Relaxed surfaces of Tm2N (R-3m)

Miller indices refer to the conventional cell with roughly a = 3.5 Å, c = 17.8 Å. A slab's termination, or an adsorbate's site, needn't be the most stable one. Unless it was free, the lattice is the bulk crystal's, which may come from another functional.

A (0001) slab (2 N and 4 Tm atoms), relaxed in RPBE:
6
Lattice="3.4642 0 0 -1.7321 3.0001 0 0 0 23.749" pbc="T T F"
Tm 0 2 7.586
N 1.732 1 9.022
Tm 0 0 10.275
Tm 1.732 1 13.474
N 0 0 14.727
Tm 0 2 16.163

A (0001) slab with CO added as an adsorbate (1 C, 6 N, 1 O and 12 Tm atoms), relaxed in RPBE with the first 9 atoms held:
20
Lattice="0 6.0002 0 -5.1964 3.0001 0 0 0 23.749" pbc="T T F"
Tm -3.464 2 6.336
Tm 0 2 6.336
Tm -1.732 5 6.336
N -1.732 1 7.772
N -3.464 4 7.772
N 0 4 7.772
Tm 0 0 9.025
Tm -1.732 3 9.025
Tm -3.464 6 9.025
Tm -1.719 1.003 12.249
Tm -3.478 4.008 12.207
Tm -5.192 6.987 12.249
N -5.193 3.007 13.45
N -1.786 3.031 13.439
N -3.469 5.993 13.45
Tm -3.453 2.04 14.878
Tm -5.138 4.966 14.903
Tm -1.761 4.97 14.878
C -3.531 4.038 16.095
O -2.41 3.391 16.458

A (0001) slab with CO added as an adsorbate (1 C, 6 N, 1 O and 12 Tm atoms), relaxed in RPBE with the first 9 atoms held:
20
Lattice="0 6.0002 0 -5.1964 3.0001 0 0 0 23.749" pbc="T T F"
Tm -3.464 2 6.336
Tm 0 2 6.336
Tm -1.732 5 6.336
N -1.732 1 7.772
N -3.464 4 7.772
N 0 4 7.772
Tm 0 0 9.025
Tm -1.732 3 9.025
Tm -3.464 6 9.025
Tm -1.729 1.014 12.208
Tm -3.468 4.014 12.208
Tm 0 3.967 12.204
N 0 5.959 13.413
N -1.728 3.001 13.512
N -3.468 6.001 13.512
Tm -3.482 2.018 14.841
Tm -1.714 5.018 14.841
Tm 0 1.916 14.928
C 0 0.035 16.192
O 0 4.707 16.381
